Relaxed structures from a DFT study of one Cs atom on free-standing graphene with a single C vacancy

They can include metastable forms and reference structures, such as a clean host or a free molecule. Learned potentials proposed many of the starting structures, and made any amorphous part.

A slab (C71Cs, net moment 1 μB), relaxed in r2SCAN+rVV10:
72
Lattice="14.7285 0 0 -7.3642 12.7552 0 0 0 14" pbc="T T F"
C 5.999 11.966 5.509
C 6.091 10.613 5.639
C 4.872 12.723 5.635
C 4.869 9.897 5.719
C 3.648 10.609 5.733
C 3.642 12.023 5.716
C 0.202 1.219 5.832
C 9.847 1.414 5.812
C 12.317 1.377 5.756
C -1.11 1.961 5.816
C 11.093 2.107 5.811
C 3.674 7.786 5.838
C 6.149 7.821 5.816
C 2.44 8.49 5.837
C 4.898 8.494 5.795
C 7.372 8.553 5.814
C 2.426 9.903 5.803
C 7.351 9.977 5.76
C 1.208 10.623 5.835
C -6.221 10.814 5.819
C 1.217 12.043 5.834
C -6.208 12.319 5.834
C 2.44 12.749 5.792
C 4.923 0.029 5.899
C 7.368 0.009 5.869
C 2.469 0.078 5.879
C 4.964 1.445 5.906
C 7.399 1.429 5.873
C 2.556 1.475 5.897
C 1.303 2.099 5.879
C 6.184 2.149 5.895
C 8.629 2.135 5.854
C 3.755 2.168 5.911
C -1.156 3.441 5.862
C 1.266 3.521 5.892
C 11.086 3.526 5.853
C 3.734 3.576 5.908
C 6.181 3.568 5.893
C 8.629 3.556 5.869
C -2.4 4.197 5.864
C 0.033 4.21 5.886
C 2.487 4.248 5.902
C 4.954 4.281 5.898
C 7.404 4.274 5.88
C 9.857 4.257 5.868
C -2.43 5.642 5.88
C 0.01 5.641 5.891
C 2.467 5.662 5.891
C 4.938 5.693 5.877
C 7.395 5.695 5.87
C 9.843 5.682 5.875
C -3.664 6.388 5.879
C -1.216 6.362 5.888
C 1.23 6.361 5.887
C 3.693 6.376 5.873
C 6.163 6.406 5.857
C 8.615 6.408 5.869
C -3.692 7.829 5.88
C -1.235 7.79 5.888
C 1.217 7.78 5.871
C 8.597 7.837 5.855
C -2.462 8.52 5.887
C -0.01 8.497 5.877
C -4.929 8.578 5.866
C -2.473 9.943 5.889
C -0.017 9.918 5.869
C -4.962 10.033 5.863
C -1.241 10.64 5.884
C -3.701 10.678 5.884
C -3.682 12.09 5.891
C -1.226 12.06 5.887
Cs 6.613 12.396 8.491

A slab (C71Cs, net moment 1 μB), relaxed in r2SCAN+rVV10:
72
Lattice="14.7285 0 0 -7.3642 12.7552 0 0 0 14" pbc="T T F"
C 5.993 11.964 5.507
C 6.085 10.611 5.64
C 4.867 12.722 5.64
C 4.864 9.895 5.726
C 3.643 10.607 5.744
C 3.636 12.021 5.727
C 0.194 1.22 5.839
C 9.842 1.412 5.825
C 12.311 1.375 5.763
C -1.116 1.96 5.823
C 11.088 2.106 5.82
C 3.669 7.785 5.848
C 6.143 7.819 5.823
C 2.435 8.488 5.849
C 4.892 8.492 5.804
C 7.367 8.551 5.818
C 2.421 9.902 5.817
C 7.346 9.975 5.762
C 1.203 10.621 5.85
C -6.226 10.811 5.823
C 1.212 12.042 5.85
C -6.211 12.315 5.839
C 2.435 12.748 5.806
C 4.918 0.027 5.91
C 7.363 0.007 5.884
C 2.464 0.076 5.886
C 4.959 1.443 5.916
C 7.394 1.427 5.887
C 2.55 1.473 5.904
C 1.297 2.098 5.886
C 6.178 2.147 5.907
C 8.624 2.133 5.866
C 3.75 2.166 5.919
C -1.161 3.44 5.868
C 1.26 3.519 5.899
C 11.08 3.525 5.861
C 3.728 3.574 5.916
C 6.175 3.566 5.902
C 8.624 3.554 5.879
C -2.406 4.196 5.87
C 0.027 4.209 5.891
C 2.482 4.247 5.909
C 4.948 4.279 5.906
C 7.399 4.273 5.889
C 9.852 4.255 5.876
C -2.435 5.641 5.885
C 0.005 5.64 5.897
C 2.462 5.661 5.899
C 4.932 5.691 5.885
C 7.389 5.693 5.878
C 9.837 5.68 5.881
C -3.669 6.386 5.884
C -1.222 6.361 5.893
C 1.225 6.359 5.895
C 3.687 6.374 5.882
C 6.158 6.404 5.864
C 8.61 6.406 5.875
C -3.697 7.827 5.885
C -1.24 7.788 5.895
C 1.211 7.779 5.881
C 8.592 7.835 5.86
C -2.467 8.518 5.894
C -0.016 8.495 5.887
C -4.934 8.576 5.87
C -2.478 9.941 5.898
C -0.023 9.916 5.881
C -4.967 10.031 5.868
C -1.246 10.638 5.896
C -3.707 10.676 5.892
C -3.687 12.088 5.899
C -1.231 12.058 5.9
Cs 6.617 12.343 8.493

A slab (C71Cs, net moment 1 μB), relaxed in r2SCAN+rVV10:
72
Lattice="14.7285 0 0 -7.3642 12.7552 0 0 0 14" pbc="T T F"
Cs 7.235 12.26 5.275
C 1.113 1.527 7.182
C 2.408 1.29 7.776
C 3.595 2.067 7.999
C 0.373 2.297 8.027
C 3.57 3.498 8.121
C 12.545 0.042 8.237
C 4.855 1.392 8.157
C 12.482 1.498 8.228
C 6.104 2.1 8.204
C -1.089 2.368 8.233
C 6.081 3.513 8.213
C 4.821 4.204 8.203
C -5.058 12.69 8.195
C 7.384 0.008 8.293
C 9.929 0.025 8.276
C 7.373 1.416 8.253
C 9.905 1.437 8.284
C 8.626 2.119 8.285
C 11.16 2.15 8.322
C 8.578 3.532 8.335
C 2.325 4.201 8.305
C 7.324 4.22 8.303
C 4.845 5.625 8.303
C 6.19 10.595 8.346
C 3.749 10.667 8.331
C -6.368 11.967 8.292
C 6.413 11.985 8.283
C -1.245 12.062 8.339
C 1.289 12.078 8.317
C 3.848 12.091 8.277
C -2.511 12.741 8.268
C 1.021 3.576 8.432
C 9.801 4.246 8.449
C 2.384 5.645 8.418
C 7.324 5.63 8.373
C 6.084 6.326 8.356
C 3.628 6.352 8.365
C 6.1 7.738 8.392
C 3.661 7.785 8.396
C 7.336 8.431 8.438
C 2.462 8.542 8.442
C 4.899 8.482 8.375
C 7.354 9.816 8.413
C 4.939 9.913 8.35
C 2.492 9.964 8.391
C 8.532 10.586 8.415
C 1.26 10.666 8.397
C -3.773 12.029 8.351
C 11.05 3.566 8.467
C 9.792 5.661 8.531
C 8.557 6.343 8.473
C 1.227 7.849 8.543
C 8.568 7.751 8.496
C 9.778 8.5 8.546
C -4.949 9.913 8.492
C -2.478 9.955 8.541
C 0.01 9.968 8.488
C -3.727 10.631 8.488
C -1.237 10.658 8.466
C -1.288 3.703 8.58
C 12.217 4.338 8.637
C -0.073 4.412 8.649
C 1.207 6.435 8.569
C 11.001 6.414 8.637
C -3.717 7.826 8.621
C -2.488 8.55 8.627
C -0.004 8.56 8.584
C -2.5 5.746 8.709
C -0.038 5.789 8.691
C -1.271 6.469 8.725
C -1.252 7.868 8.663

A slab (C71Cs, net moment 1 μB), relaxed in r2SCAN+rVV10:
72
Lattice="14.7285 0 0 -7.3642 12.7552 0 0 0 14" pbc="T T F"
Cs 0.007 0.863 5.506
C 4.875 1.39 8.131
C 7.364 1.389 8.11
C 9.852 1.39 8.131
C 6.121 2.089 8.116
C 8.606 2.089 8.116
C 6.129 3.503 8.113
C 8.598 3.503 8.113
C 4.898 4.214 8.127
C 7.363 4.205 8.102
C 9.829 4.213 8.126
C 4.902 5.631 8.106
C 7.364 5.617 8.089
C 9.825 5.631 8.106
C -2.458 5.678 8.144
C 2.457 5.678 8.144
C 6.133 6.324 8.086
C 8.594 6.324 8.085
C -1.232 6.396 8.144
C 1.231 6.396 8.144
C 3.688 6.368 8.11
C 11.04 6.368 8.109
C 6.133 7.732 8.076
C 8.594 7.732 8.076
C -3.694 7.785 8.093
C -1.235 7.81 8.111
C 1.234 7.81 8.111
C 3.693 7.785 8.093
C 7.363 8.418 8.073
C -2.472 8.508 8.096
C -0.001 8.514 8.105
C 2.47 8.508 8.096
C 4.927 8.476 8.082
C 9.799 8.476 8.083
C 7.364 9.804 8.088
C -4.948 9.897 8.093
C -2.484 9.924 8.094
C 0 9.928 8.096
C 2.483 9.924 8.094
C 4.947 9.897 8.093
C -3.734 10.62 8.1
C -1.246 10.626 8.098
C 1.245 10.626 8.098
C 3.733 10.62 8.1
C 6.196 10.576 8.106
C 8.531 10.576 8.106
C -3.806 12.034 8.123
C -1.263 12.037 8.106
C 1.262 12.037 8.106
C 3.805 12.034 8.123
C -2.53 12.734 8.121
C -0.001 12.733 8.107
C 2.528 12.734 8.121
C 2.398 1.399 8.233
C 12.329 1.399 8.232
C 3.642 2.093 8.174
C 11.085 2.093 8.173
C 3.665 3.519 8.17
C 11.063 3.519 8.169
C -2.458 4.265 8.189
C 2.456 4.265 8.189
C 0 5.701 8.178
C -6.406 11.97 8.153
C 6.405 11.97 8.153
C -5.111 12.735 8.17
C 5.11 12.735 8.17
C -1.228 3.588 8.269
C 1.227 3.589 8.27
C 0 4.29 8.252
C -1.219 2.172 8.357
C 1.218 2.172 8.359
C 0 1.576 8.494

A slab (C71Cs, net moment 1 μB), relaxed in r2SCAN+rVV10:
72
Lattice="14.7285 0 0 -7.3642 12.7552 0 0 0 14" pbc="T T F"
Cs 7.162 12.313 5.273
C 1.118 1.518 7.185
C 2.415 1.279 7.776
C 3.601 2.055 8.003
C 0.38 2.284 8.035
C 3.576 3.486 8.126
C 12.551 0.029 8.241
C 4.862 1.38 8.16
C 12.488 1.485 8.233
C 6.111 2.088 8.209
C -1.083 2.355 8.239
C 6.087 3.501 8.218
C 4.827 4.191 8.208
C -5.052 12.677 8.19
C 9.935 0.012 8.28
C 7.379 1.403 8.259
C 9.912 1.425 8.29
C 8.632 2.107 8.291
C 11.167 2.137 8.327
C 8.584 3.519 8.341
C 2.332 4.189 8.311
C 7.33 4.207 8.308
C 4.851 5.613 8.306
C 6.197 10.582 8.344
C 3.755 10.654 8.333
C -6.361 11.954 8.284
C -3.767 12.016 8.347
C -1.238 12.049 8.34
C 6.419 11.972 8.283
C 1.295 12.066 8.321
C 3.854 12.078 8.28
C -2.505 12.728 8.268
C 0.026 12.75 8.297
C 1.027 3.564 8.439
C 2.391 5.633 8.422
C 7.331 5.618 8.375
C 3.634 6.339 8.369
C 6.091 6.314 8.358
C 6.106 7.725 8.392
C 3.667 7.772 8.398
C 7.343 8.418 8.434
C 2.468 8.529 8.444
C 4.905 8.469 8.375
C 7.36 9.803 8.408
C 4.945 9.901 8.35
C 2.498 9.951 8.394
C 8.538 10.573 8.407
C 1.266 10.654 8.399
C 11.056 3.553 8.472
C 9.807 4.233 8.454
C 9.798 5.648 8.533
C 8.564 6.33 8.473
C 8.574 7.738 8.493
C 1.234 7.837 8.545
C 9.784 8.488 8.541
C -4.942 9.9 8.485
C -2.472 9.942 8.538
C 0.016 9.955 8.489
C -3.721 10.618 8.483
C -1.231 10.645 8.466
C -1.282 3.691 8.585
C 12.223 4.325 8.642
C 1.213 6.422 8.573
C 11.007 6.402 8.638
C -3.711 7.813 8.619
C -2.482 8.537 8.625
C 0.002 8.548 8.585
C -0.067 4.4 8.654
C -2.494 5.733 8.712
C -0.031 5.777 8.694
C -1.265 6.457 8.727
C -1.246 7.855 8.664
